Relaxed point defects in LaCa5Cu16Al7 (I4mm)

Each is one defect in a periodic cell, named by the atoms that it adds and removes. Nearby atoms may have rearranged, and its site needn't be the most stable one. Unless it was free, the lattice is the bulk crystal's, which may come from another functional.

One interstitial H atom (Al14Ca10Cu32HLa2), relaxed in r2SCAN with the lattice free:
59
Lattice="-8.7849 0 0 0 -8.7849 0 0 0 12.3105" pbc="T T T"
Al -8.783 -4.392 0.01
Al -4.391 -4.392 0.017
Al -4.391 0.001 0.01
Cu -4.391 -6.599 1.494
Cu -6.598 -4.392 1.494
Cu -2.183 -4.392 1.494
Cu -4.391 -2.184 1.494
Cu -8.783 -5.689 2.174
Cu -8.783 -3.095 2.174
Cu -5.688 0.001 2.174
Cu -3.094 0.001 2.174
La -8.783 0.001 2.584
Al -6.566 -6.567 3.056
Al -2.215 -6.567 3.056
Al -6.566 -2.216 3.056
Al -2.215 -2.216 3.056
Ca -4.391 -4.392 3.484
Cu -4.391 -7.462 3.995
Cu -7.461 -4.392 3.995
Cu -1.321 -4.392 3.995
Cu -4.391 -1.322 3.995
Cu -8.783 -6.578 4.647
Cu -8.783 -2.206 4.647
Cu -6.577 0.001 4.647
Cu -2.205 0.001 4.647
Ca -6.307 -6.308 6.147
Ca -2.474 -6.308 6.147
Ca -6.307 -2.475 6.147
Ca -2.474 -2.475 6.147
Al -8.783 -4.392 6.166
Al -8.783 0.001 6.176
Al -4.391 0.001 6.166
Cu -8.783 -6.6 7.691
Cu -8.783 -2.184 7.691
Cu -6.599 0.001 7.691
Cu -2.183 0.001 7.691
Cu -4.391 -7.474 8.32
Cu -7.473 -4.392 8.32
Cu -1.309 -4.392 8.32
Cu -4.391 -1.31 8.32
La -4.391 -4.392 8.797
Al -6.61 -6.611 9.239
Al -2.172 -6.611 9.239
Al -6.61 -2.173 9.239
Al -2.172 -2.173 9.239
Ca -8.783 0.001 9.751
Cu -8.783 -5.698 10.141
Cu -8.783 -3.086 10.141
Cu -5.697 0.001 10.141
Cu -3.085 0.001 10.141
Cu -4.391 -6.608 10.841
Cu -6.607 -4.392 10.841
Cu -2.175 -4.392 10.841
Cu -4.391 -2.176 10.841
Ca -6.942 -6.943 12.301
Ca -1.839 -6.943 12.301
Ca -6.942 -1.84 12.301
Ca -1.839 -1.84 12.301
H -8.783 0.001 12.302
